Relaxed structures from a DFT study of these cases:
- an O vacancy with added N near the interface of amorphous Al2O3 on amorphous InGaZn4O7
- an O vacancy near the interface of amorphous Al2O3 on amorphous InGaZn4O7

They can include metastable forms and reference structures, such as a clean host or a free molecule. Learned potentials proposed many of the starting structures, and made any amorphous part.

A periodic cell (Al52Ga11In11NO154Zn44, charge +2, net moment 1 μB), relaxed in r2SCAN:
273
Lattice="11 0 0 0 11 0 0 0 25.5228" pbc="T T T"
O 2.195 0.322 0.034
Al 3.632 1.362 0.035
Zn 3.588 4.381 0.047
Zn 0.564 1.333 0.178
O 5.53 3.882 0.155
O 8.578 7.768 0.185
Zn 2.33 6.909 0.277
Al 10.69 4.59 0.353
Zn 10.541 7.907 0.439
Zn 5.104 8.651 0.386
Ga 6.663 0.511 0.501
O 7.018 9.742 0.594
In 7.575 5.84 0.653
O 3.215 8.817 0.775
Zn 8.637 2.332 1.386
O 3.009 5.6 1.442
O 6.027 7.218 1.442
O 3.974 1.903 1.69
O 10.438 1.58 1.825
O 6.893 1.385 2.108
O 7.781 4.001 2.051
O 10.857 4.486 2.149
O 0.858 7.623 2.113
In 7.759 8.469 2.134
In 5.729 3.208 2.244
Zn 4.475 6.531 2.37
Zn 1.358 5.733 2.552
O 8.705 6.623 2.586
Zn 2.365 8.883 2.584
Zn 10.694 10.913 2.75
Ga 3.069 0.971 3.006
O 9.553 9.376 2.997
O 1.685 10.691 3.012
Zn 0.351 2.79 3.165
O 4.908 4.884 3.3
Zn 10.5 7.694 3.535
In 8.98 4.827 3.616
O 3.804 7.922 3.614
O 6.977 9.612 3.678
Zn 6.35 0.631 3.821
O 2.178 2.423 3.82
O 4.413 10.995 3.8
O 5.477 2.501 4.389
O 1.964 5.484 4.433
Zn 5.237 9.033 4.374
In 3.454 3.872 4.614
Ga 8.693 10.038 4.635
O 10.237 3.397 4.723
O 10.329 0.206 4.787
Zn 5.8 5.778 4.783
O 0.99 8.454 4.874
O 9.985 6.365 5.04
Zn 1.138 10.418 5.013
Zn 2.637 7.301 5.069
O 7.603 5.019 5.256
O 7.698 0.47 5.351
O 6.438 7.415 5.502
Zn 4.313 0.612 5.65
In 0.407 4.868 5.755
Zn 9.457 1.62 5.887
Ga 8.21 6.884 5.875
O 8.982 8.711 5.907
O 4.665 4.708 6.048
In 6.473 3.273 6.132
O 2.46 0.246 6.196
O 5.006 9.784 6.195
In 10.869 8.057 6.612
O 1.841 3.588 6.674
O 3.293 7.702 6.843
Zn 6.641 10.797 6.845
Zn 1.495 1.673 6.956
O 5.407 1.465 7.052
O 8.223 2.516 7.117
Zn 5.366 8.102 7.08
Zn 2.937 9.614 7.336
O 0.611 6.221 7.428
O 10.711 1.475 7.597
O 8.732 6.834 7.715
O 0.935 9.38 7.776
Zn 4.643 5.115 7.931
O 6.234 4.068 8.166
Zn 2.345 6.863 8.278
O 5.613 6.765 8.425
O 6.807 9.625 8.372
Zn 4.205 1.259 8.545
Zn 9.714 2.876 8.536
Ga 1.976 3.822 8.531
Zn 0.08 10.87 8.646
Zn 6.999 2.385 8.716
Zn 7.339 5.616 8.718
O 2.542 2.103 8.94
Zn 10.255 5.736 8.902
In 8.439 8.51 9.034
O 3.928 10.27 9.011
O 3.111 5.133 9.123
O 8.789 4.477 9.335
O 0.377 4.025 9.379
O 9.496 10.18 9.678
O 5.678 1.501 9.902
Zn 5.732 10.426 9.856
O 2.534 7.67 10.004
O 8.505 2.064 10.063
Zn 5.668 7.44 10.141
O 10.464 7.174 10.196
O 7.57 7.121 10.336
O 1.086 0.055 10.352
In 2.663 9.657 10.619
Ga 8.443 0.37 10.736
In 2.194 1.713 11.067
Ga 8.373 3.734 11.078
Ga 1.076 7.25 11.065
Zn 3.423 5.176 11.18
Zn 0.336 4.373 11.337
O 7.039 10.309 11.258
Ga 5.407 2.554 11.383
O 6.547 4.038 11.367
Zn 10.676 10.004 11.436
O 3.693 3.232 11.507
O 3.586 0.172 11.741
Zn 8.976 6.96 11.693
O 9.559 4.99 11.822
O 4.943 7.582 11.844
O 1.615 5.732 12.042
O 1.134 8.831 12.009
O 0.63 2.628 12.109
O 9.509 0.357 12.247
N 4.771 6.279 12.194
O 9.376 8.649 12.601
O 8.415 2.719 12.84
Zn 6.493 5.358 12.844
Zn 7.874 9.776 12.966
O 5.639 1.627 13.084
Ga 10.103 1.957 13.096
Al 4.152 0.467 13.379
O 8.001 6.27 13.642
Zn 10.971 8.56 13.682
Zn 9.614 5.226 13.788
O 2.861 7.452 13.936
Al 1.821 6.011 14.01
O 3.13 1.653 14.074
Ga 7.091 2.44 14.085
Zn 1.49 2.661 14.141
Zn 4.266 3.229 14.063
O 2.697 4.427 14.21
O 0.093 6.652 14.188
O 0.152 1.171 14.326
O 6.153 4.073 14.345
Zn 4.668 6.852 14.284
O 10.507 3.681 14.382
O 6.14 8.09 14.425
O 4.185 9.986 14.376
O 7.145 10.491 14.576
O 1.183 9.598 14.808
Al 2.805 8.92 14.905
Al 7.599 7.276 15.071
Al 5.731 9.652 15.317
Al 0.303 10.969 15.52
O 7.763 1.827 15.682
Al 8.057 0.119 15.939
O 4.368 5.738 15.921
O 1.668 5.926 15.936
O 9.135 7.748 15.872
O 9.653 10.37 15.92
Al 0.028 6.708 16.039
O 4.555 3.237 16.145
Al 10.695 3.726 16.12
Al 2.839 4.446 16.112
Al 5.914 4.674 16.112
O 1.454 3.196 16.226
O 6.91 6.268 16.333
O 5.327 0.116 16.581
O 10.011 5.348 16.564
O 3.194 8.365 16.551
O 6.548 8.934 16.788
O 0.877 0.483 17.018
O 7.382 4.029 17.002
Al 9.741 8.961 16.997
Al 4.81 1.758 17.112
O 0.336 8.177 17.076
O 9.832 2.751 17.242
Al 3.548 6.511 17.438
Al 1.575 1.945 17.517
Al 8.452 5.339 17.533
Al 7.94 2.385 17.552
O 7.751 0.16 17.723
Al 1.925 8.646 17.823
O 3.254 1.509 17.921
O 3.079 4.759 17.866
Al 6.466 7.49 17.891
Al 6.117 10.286 18.04
O 6.117 2.302 18.211
O 5.064 6.521 18.415
O 7.798 6.601 18.63
O 2.454 7.207 18.63
O 9.436 9.437 18.676
O 2.23 10.035 18.825
O 1.087 2.949 18.881
Al 10.181 3.074 19.107
O 9.176 4.573 19.073
O 5.942 8.828 19.104
O 8.763 1.927 19.182
Al 8.962 0.166 19.287
Al 3.334 0.341 19.26
O 5.092 0.146 19.359
Al 2.504 4.182 19.429
Al 5.735 3.093 19.726
O 3.924 3.122 20.073
O 6.465 4.681 20.056
O 1.16 5.286 20.052
Al 5.215 5.927 20.097
O 0.73 8.411 20.119
Al 10.001 8.495 20.062
Al 8.224 5.605 20.172
O 10.678 0.256 20.255
Al 2.033 6.96 20.337
Al 1.188 10.136 20.42
O 9.39 6.968 20.49
O 3.581 5.603 20.632
Al 5.017 8.655 20.605
O 7.735 10.796 20.556
O 2.438 0.428 20.788
Al 6.099 0.365 20.92
O 10.564 3.037 20.939
O 3.285 8.357 20.987
O 5.874 2.09 21.165
O 5.849 7.17 21.201
Al 0.6 4.368 21.422
O 9.519 9.186 21.64
Al 10.749 1.436 21.671
O 5.278 9.992 21.688
Al 4.209 2.661 21.845
O 8.373 5.549 22.04
O 2.215 3.757 22.061
O 1.825 6.636 22.141
Al 9.031 7.3 22.201
Al 8.402 10.479 22.226
O 0.952 10.064 22.356
O 9.231 1.128 22.506
Al 3.296 5.356 22.514
Al 2.347 0.324 22.583
O 3.947 1.165 22.779
O 4.717 4.108 22.809
Al 2.956 8.091 22.755
O 6.831 0.338 22.979
O 1.061 1.616 22.952
O 10.807 4.81 22.967
O 7.634 7.945 23.015
Al 5.972 7.235 23.097
O 4.202 6.859 23.173
Al 8.972 4.577 23.344
O 10.429 7.501 23.298
O 7.564 3.387 23.397
Al 10.618 9.32 23.385
Al 5.061 10.574 23.405
Al 7.904 1.668 23.538
O 3.25 9.862 23.508
Al 0.807 6.362 23.658
Al 1.642 3.275 23.783
O 8.965 9.959 23.896
Al 6.049 4.227 23.987
O 2.292 5.112 24.104
O 5.764 8.884 24.109
O 6.526 5.894 24.222
O 1.916 7.885 24.221
Al 7.711 8.896 24.564
O 3.018 2.744 24.76
Al 2.122 9.579 25.028
O 5.06 0.423 25.092
O 0.397 3.168 25.117
O 9.085 4.746 25.127
O 0.298 9.567 25.102
O 8.036 1.478 25.265
O 0.363 6.153 25.443

A periodic cell (Al52Ga11In11NO154Zn44, charge +2, net moment 1 μB), relaxed in r2SCAN:
273
Lattice="11 0 0 0 11 0 0 0 25.5228" pbc="T T T"
O 2.201 0.326 0.02
Al 3.639 1.362 0.027
Zn 3.595 4.385 0.049
Zn 0.566 1.332 0.163
O 5.539 3.893 0.156
O 8.58 7.761 0.186
Zn 2.33 6.912 0.283
Al 10.695 4.591 0.353
Zn 10.543 7.908 0.439
Zn 5.105 8.65 0.385
Ga 6.668 0.507 0.499
O 7.02 9.738 0.596
In 7.574 5.83 0.654
O 3.218 8.819 0.779
Zn 8.639 2.327 1.39
O 3.004 5.596 1.444
O 6.023 7.21 1.436
O 3.974 1.896 1.686
O 10.436 1.568 1.811
O 6.895 1.373 2.109
O 7.776 3.99 2.051
O 10.852 4.482 2.148
O 0.854 7.618 2.115
In 7.753 8.455 2.13
In 5.728 3.196 2.239
Zn 4.476 6.521 2.368
Zn 1.352 5.728 2.55
O 8.692 6.609 2.587
Zn 2.369 8.87 2.589
Zn 10.685 10.897 2.729
Ga 3.059 0.954 2.99
O 9.545 9.361 2.987
O 1.672 10.675 2.999
Zn 0.338 2.78 3.152
O 4.905 4.872 3.294
Zn 10.492 7.679 3.533
In 8.957 4.815 3.621
O 3.795 7.898 3.618
O 6.965 9.585 3.677
Zn 6.324 0.599 3.803
O 2.162 2.404 3.799
O 4.395 10.966 3.783
O 5.457 2.479 4.365
O 1.95 5.469 4.431
Zn 5.244 8.979 4.397
In 3.436 3.853 4.584
Ga 8.681 10.024 4.621
O 10.212 3.379 4.709
O 10.313 0.189 4.77
Zn 5.777 5.762 4.796
O 0.978 8.428 4.878
O 9.962 6.352 5.041
Zn 1.117 10.392 4.995
Zn 2.634 7.283 5.078
O 7.68 0.454 5.333
O 7.582 5.006 5.269
O 6.407 7.402 5.521
Zn 4.285 0.568 5.633
In 0.383 4.852 5.739
Zn 9.438 1.604 5.863
Ga 8.185 6.882 5.868
O 8.961 8.694 5.894
O 4.638 4.675 6.029
In 6.443 3.226 6.108
O 2.435 0.209 6.183
O 4.981 9.754 6.194
O 1.796 3.546 6.639
In 10.84 8.039 6.609
Zn 6.622 10.777 6.821
O 3.299 7.672 6.853
O 5.382 1.43 7.025
Zn 1.468 1.625 6.952
O 8.2 2.489 7.098
Zn 5.382 8.109 7.155
Zn 2.916 9.583 7.325
O 0.574 6.197 7.425
O 10.681 1.433 7.581
O 8.694 6.82 7.722
O 0.908 9.354 7.773
Zn 4.628 5.102 7.898
O 6.19 3.99 8.142
Zn 2.299 6.86 8.264
O 6.755 9.586 8.338
O 5.668 6.696 8.426
Zn 4.19 1.226 8.528
Zn 9.698 2.83 8.514
Ga 1.942 3.793 8.482
Zn 7.356 5.504 8.565
Zn 0.003 10.822 8.639
Zn 6.983 2.316 8.7
O 2.525 2.082 8.904
Zn 10.25 5.718 8.918
O 3.899 10.249 8.999
O 3.07 5.115 9.058
In 8.34 8.465 9.074
O 8.793 4.439 9.3
O 0.373 3.996 9.383
O 9.435 10.122 9.69
Zn 5.709 10.368 9.844
O 5.658 1.442 9.884
O 8.493 1.994 10.044
O 2.477 7.684 9.976
O 10.442 7.131 10.237
O 1.038 0.049 10.317
Zn 5.694 6.967 10.283
O 7.55 7.14 10.463
In 2.605 9.668 10.584
Ga 8.411 0.318 10.796
In 2.157 1.699 11.025
Ga 8.4 3.654 11.038
Zn 3.233 5.048 11.082
Ga 1.063 7.25 11.082
O 6.585 3.952 11.284
Zn 0.316 4.365 11.336
O 6.988 10.262 11.285
Ga 5.41 2.518 11.355
Zn 10.634 9.966 11.433
O 3.689 3.202 11.457
O 4.448 6.527 11.605
O 3.526 0.171 11.742
Zn 9 6.95 11.75
O 9.534 4.937 11.82
O 1.106 8.832 12.013
O 0.649 2.635 12.112
O 1.597 5.728 12.055
O 9.573 0.379 12.205
N 5.132 6.119 12.727
O 9.328 8.665 12.654
Zn 6.777 5.165 12.849
O 8.429 2.688 12.871
Zn 7.625 9.536 13.012
O 5.636 1.612 13.054
Ga 10.125 1.934 13.082
Al 4.131 0.504 13.359
O 8.124 6.253 13.697
Zn 10.949 8.605 13.708
Zn 9.728 5.243 13.794
O 2.887 7.524 13.947
Al 1.889 6.059 14.039
O 3.157 1.709 14.082
Ga 7.107 2.334 14.109
Zn 1.509 2.703 14.134
Zn 4.308 3.284 14.062
O 2.717 4.453 14.222
O 0.156 6.698 14.22
O 6.315 8.268 14.272
O 0.163 1.214 14.355
O 10.592 3.718 14.404
O 6.218 3.999 14.381
Zn 4.715 6.966 14.409
O 4.207 10.028 14.367
O 7.161 10.653 14.573
O 1.189 9.648 14.807
Al 2.81 8.979 14.914
Al 7.651 7.312 15.049
Al 5.763 9.77 15.3
Al 0.318 0.007 15.54
O 7.815 1.871 15.756
O 4.358 5.757 15.95
O 9.143 7.769 15.914
O 9.677 10.393 15.942
Al 8.094 0.155 15.976
O 1.739 5.969 15.972
Al 10.765 3.764 16.138
Al 2.89 4.45 16.13
Al 5.943 4.716 16.101
Al 0.105 6.744 16.065
O 4.566 3.278 16.165
O 6.782 6.369 16.233
O 1.501 3.217 16.254
O 5.341 0.173 16.582
O 10.105 5.39 16.614
O 3.209 8.427 16.555
O 6.471 8.95 16.746
O 0.891 0.518 17.04
O 7.431 4.137 17.011
Al 9.767 8.984 17.017
Al 4.834 1.802 17.128
O 0.369 8.22 17.082
O 9.86 2.839 17.267
Al 1.609 1.969 17.542
Al 7.972 2.48 17.548
Al 3.533 6.504 17.453
Al 8.591 5.33 17.601
O 7.753 0.097 17.746
Al 6.454 7.481 17.832
Al 1.958 8.684 17.825
O 3.283 1.531 17.941
O 3.087 4.761 17.898
Al 6.111 10.283 18.029
O 6.16 2.356 18.206
O 5.061 6.531 18.422
O 7.81 6.598 18.569
O 2.455 7.232 18.634
O 9.474 9.454 18.693
O 2.244 10.06 18.844
O 1.111 2.952 18.916
Al 10.213 3.075 19.135
O 9.21 4.586 19.143
O 5.962 8.825 19.089
O 8.783 1.932 19.153
Al 8.96 0.17 19.28
Al 3.354 0.362 19.278
O 5.114 0.162 19.358
Al 2.525 4.197 19.466
Al 5.761 3.109 19.737
O 3.952 3.124 20.09
O 6.479 4.703 20.068
O 1.159 5.303 20.061
Al 5.215 5.939 20.095
O 0.741 8.424 20.149
Al 10.014 8.523 20.085
Al 8.203 5.633 20.185
O 10.692 0.269 20.268
Al 2.033 6.978 20.342
Al 1.2 10.155 20.433
O 9.34 7.015 20.483
O 3.585 5.6 20.631
Al 5.039 8.659 20.594
O 7.759 10.805 20.571
O 2.456 0.443 20.805
Al 6.12 0.367 20.918
O 10.57 3.035 20.961
O 3.307 8.358 20.987
O 5.908 2.095 21.17
O 5.864 7.172 21.199
Al 0.6 4.378 21.428
Al 10.763 1.435 21.69
O 9.543 9.206 21.666
O 5.296 9.995 21.683
Al 4.244 2.657 21.853
O 8.388 5.564 22.047
O 2.216 3.77 22.059
O 1.837 6.645 22.145
Al 9.036 7.312 22.209
Al 8.415 10.489 22.244
O 0.964 10.082 22.371
O 9.245 1.135 22.526
Al 3.302 5.358 22.516
Al 2.363 0.332 22.598
O 3.97 1.166 22.786
O 4.727 4.111 22.811
Al 2.972 8.094 22.756
O 6.841 0.341 22.987
O 1.078 1.624 22.966
O 10.813 4.822 22.973
O 7.639 7.961 23.014
Al 5.981 7.241 23.096
O 4.214 6.858 23.171
Al 8.981 4.585 23.348
O 10.439 7.507 23.301
O 7.571 3.396 23.395
Al 10.626 9.328 23.39
Al 5.075 10.572 23.404
Al 7.908 1.677 23.542
O 3.265 9.862 23.508
Al 0.817 6.368 23.66
Al 1.654 3.283 23.784
O 8.973 9.964 23.915
Al 6.058 4.234 23.988
O 2.302 5.117 24.106
O 5.768 8.885 24.11
O 6.538 5.9 24.218
O 1.929 7.888 24.223
Al 7.717 8.898 24.57
O 3.034 2.75 24.755
Al 2.13 9.579 25.028
O 5.066 0.419 25.093
O 0.41 3.174 25.119
O 9.09 4.744 25.131
O 0.306 9.566 25.109
O 8.033 1.486 25.267
O 0.369 6.155 25.444

A periodic cell (Al52Ga11In11NO154Zn44, charge +1, net moment 2 μB), relaxed in r2SCAN:
273
Lattice="11 0 0 0 11 0 0 0 25.5228" pbc="T T T"
Al 3.64 1.35 0.028
Zn 3.582 4.388 0.052
Zn 0.567 1.324 0.195
O 5.529 3.889 0.159
O 8.576 7.75 0.175
Al 10.692 4.572 0.351
Zn 2.263 6.957 0.373
Zn 10.526 7.894 0.442
Zn 5.101 8.632 0.386
Ga 6.655 0.492 0.517
O 7.019 9.723 0.59
In 7.571 5.811 0.666
O 3.218 8.838 0.788
Zn 8.624 2.304 1.407
O 2.995 5.59 1.442
O 6.015 7.197 1.43
O 3.969 1.868 1.687
O 10.422 1.543 1.81
O 7.757 3.973 2.044
O 6.885 1.355 2.122
O 10.85 4.46 2.14
O 0.877 7.596 2.088
In 7.748 8.443 2.136
In 5.711 3.184 2.262
Zn 4.471 6.504 2.378
Zn 1.353 5.683 2.576
O 8.684 6.582 2.555
Zn 2.374 8.877 2.617
Zn 10.678 10.886 2.764
Ga 3.059 0.947 3.017
O 9.542 9.336 2.994
O 1.667 10.671 3.003
Zn 0.322 2.759 3.164
O 4.876 4.856 3.311
Zn 10.501 7.659 3.516
In 8.939 4.797 3.621
O 3.801 7.894 3.618
O 6.966 9.583 3.68
Zn 6.329 0.609 3.848
O 2.152 2.399 3.796
O 4.398 10.964 3.805
O 5.479 2.477 4.382
O 1.935 5.454 4.448
Zn 5.248 8.976 4.416
In 3.414 3.833 4.638
Ga 8.667 10.005 4.645
O 10.179 3.347 4.702
O 10.298 0.165 4.79
Zn 5.752 5.752 4.804
O 0.97 8.409 4.841
O 9.944 6.346 5.027
Zn 1.104 10.371 5.029
Zn 2.624 7.268 5.069
O 7.566 5.001 5.264
O 7.676 0.433 5.385
O 6.379 7.384 5.547
Zn 4.287 0.546 5.67
In 0.352 4.817 5.745
Zn 9.422 1.586 5.903
Ga 8.161 6.856 5.885
O 8.924 8.675 5.92
In 6.447 3.241 6.14
O 4.641 4.666 6.06
O 2.431 0.205 6.185
O 5.014 9.75 6.207
O 1.802 3.535 6.641
In 10.823 8.003 6.573
O 3.277 7.674 6.839
Zn 6.615 10.764 6.893
Zn 1.445 1.613 6.958
O 5.392 1.444 7.053
O 8.197 2.502 7.148
Zn 5.329 8.086 7.164
O 0.556 6.171 7.424
Zn 2.855 9.571 7.376
O 10.664 1.448 7.628
O 8.677 6.792 7.737
O 0.855 9.372 7.686
Zn 4.615 5.082 7.933
O 6.197 4.018 8.19
Zn 2.297 6.795 8.227
O 6.73 9.582 8.428
Zn 4.153 1.158 8.513
Zn 9.643 2.872 8.545
Ga 1.903 3.775 8.492
O 5.577 6.711 8.506
Zn 0.023 10.808 8.638
Zn 6.914 2.308 8.719
Zn 7.276 5.602 8.695
O 2.487 2.06 8.897
Zn 10.212 5.729 8.898
In 8.384 8.499 9.033
O 3.869 10.259 8.962
O 3.063 5.059 9.095
O 0.322 3.989 9.4
O 8.713 4.511 9.411
O 9.451 10.165 9.717
O 5.627 1.362 9.89
O 2.472 7.644 9.902
Zn 5.689 10.234 10.016
O 8.418 2.094 10.095
O 10.482 7.103 10.258
Zn 5.613 7.396 10.257
O 1.111 10.916 10.31
O 7.541 7.167 10.434
In 2.813 9.586 10.669
Ga 8.468 0.399 10.807
In 2.012 1.656 10.971
Ga 1.127 7.23 11.049
Ga 8.381 3.742 11.106
Zn 3.452 4.983 11.074
O 6.223 3.98 11.257
Zn 0.362 4.439 11.344
O 4.738 8.679 11.287
Ga 5.133 2.227 11.383
Zn 10.707 9.975 11.434
O 7.054 10.441 11.406
O 3.53 3.084 11.515
N 5.498 5.121 11.604
Zn 9.021 7.011 11.692
O 3.545 0.32 11.801
O 9.552 4.997 11.881
O 1.779 5.729 12.034
O 1.202 8.793 12.027
O 9.664 0.461 12.199
O 0.635 2.699 12.15
O 9.434 8.702 12.633
O 8.338 2.737 12.808
Zn 7.801 9.661 13.014
Ga 10.11 2.028 13.126
Zn 6.59 5.605 13.116
Zn 4.77 8.143 13.089
O 5.565 1.674 13.171
Al 4.071 0.51 13.456
Zn 0.053 8.582 13.675
Zn 9.735 5.319 13.823
O 8.137 6.381 13.761
O 3.096 7.5 13.87
Al 2.035 6.055 14.014
Ga 7.086 2.476 14.126
Zn 1.542 2.679 14.122
Zn 4.299 3.221 14.131
O 2.737 4.405 14.227
O 0.253 6.675 14.203
O 6.382 8.331 14.155
O 0.184 1.217 14.346
O 3.138 1.613 14.345
O 4.265 9.94 14.332
O 10.438 3.674 14.401
O 6.205 4.139 14.363
O 7.233 10.659 14.611
O 1.286 9.611 14.815
Al 2.875 8.871 14.978
Al 7.635 7.425 15.13
Al 5.834 9.793 15.316
Al 0.406 0.001 15.514
O 7.814 1.919 15.733
O 9.179 7.802 15.923
O 9.751 10.417 15.936
Al 8.186 0.215 15.964
O 4.353 5.679 16.018
O 1.818 6.016 15.954
O 4.627 3.223 16.149
Al 10.736 3.741 16.119
Al 2.931 4.455 16.147
Al 5.912 4.779 16.116
Al 0.169 6.737 16.056
O 1.48 3.25 16.241
O 6.825 6.389 16.267
O 5.345 0.13 16.578
O 10.126 5.395 16.582
O 3.252 8.405 16.612
O 6.549 8.912 16.704
O 0.94 0.527 17.023
O 7.419 4.154 17.011
Al 9.822 9.008 17.013
Al 4.853 1.772 17.125
O 0.41 8.214 17.082
O 9.848 2.824 17.262
Al 3.559 6.473 17.444
Al 1.633 1.989 17.525
Al 7.967 2.509 17.558
Al 8.583 5.36 17.571
O 7.786 0.104 17.717
Al 6.458 7.463 17.838
O 3.302 1.532 17.942
O 3.068 4.717 17.927
Al 1.984 8.656 17.865
Al 6.152 10.279 18.021
O 6.176 2.335 18.208
O 5.071 6.523 18.448
O 7.822 6.604 18.589
O 2.471 7.191 18.643
O 9.5 9.46 18.688
O 2.265 10.054 18.849
O 1.107 2.93 18.918
Al 10.219 3.073 19.13
O 9.218 4.588 19.108
O 5.968 8.823 19.058
O 8.784 1.935 19.159
O 5.136 0.156 19.347
Al 8.983 0.175 19.282
Al 3.37 0.362 19.28
Al 2.525 4.174 19.497
Al 5.767 3.091 19.737
O 3.961 3.095 20.101
O 6.489 4.683 20.065
O 1.155 5.292 20.069
Al 5.222 5.915 20.106
O 0.758 8.421 20.128
Al 10.029 8.511 20.078
Al 8.22 5.623 20.175
O 10.702 0.272 20.264
Al 2.046 6.955 20.347
Al 1.212 10.152 20.434
O 9.374 6.997 20.481
O 3.591 5.572 20.64
Al 5.046 8.641 20.577
O 7.771 10.79 20.556
O 2.47 0.433 20.807
Al 6.136 0.352 20.923
O 10.561 3.037 20.959
O 3.319 8.334 20.984
O 5.926 2.08 21.169
O 5.878 7.163 21.187
Al 0.591 4.375 21.438
Al 10.765 1.437 21.689
O 9.552 9.196 21.653
O 5.303 9.976 21.667
Al 4.266 2.634 21.859
O 2.209 3.759 22.046
O 8.391 5.553 22.035
O 1.844 6.637 22.146
Al 9.05 7.299 22.205
Al 8.425 10.475 22.237
O 0.969 10.071 22.364
O 9.246 1.126 22.521
Al 3.304 5.335 22.521
Al 2.367 0.321 22.602
O 3.982 1.145 22.781
O 4.732 4.091 22.81
Al 2.986 8.069 22.761
O 1.084 1.616 22.95
O 6.846 0.323 22.967
O 10.803 4.818 22.973
O 7.649 7.953 23.002
Al 5.993 7.224 23.091
O 4.229 6.832 23.159
Al 8.97 4.579 23.349
O 10.453 7.498 23.291
O 7.567 3.38 23.391
Al 10.635 9.315 23.391
Al 5.077 10.55 23.399
Al 7.907 1.661 23.545
O 3.272 9.84 23.496
Al 0.833 6.355 23.672
Al 1.661 3.267 23.783
O 8.978 9.952 23.906
Al 6.056 4.22 23.998
O 2.295 5.092 24.094
O 5.771 8.867 24.102
O 6.556 5.883 24.205
O 1.951 7.863 24.235
Al 7.719 8.887 24.568
O 3.048 2.741 24.747
Al 2.135 9.567 25.023
O 5.065 0.403 25.084
O 0.414 3.158 25.112
O 9.086 4.727 25.128
O 0.312 9.541 25.101
O 8.016 1.469 25.269
O 0.356 6.14 25.437
O 2.195 0.323 25.495
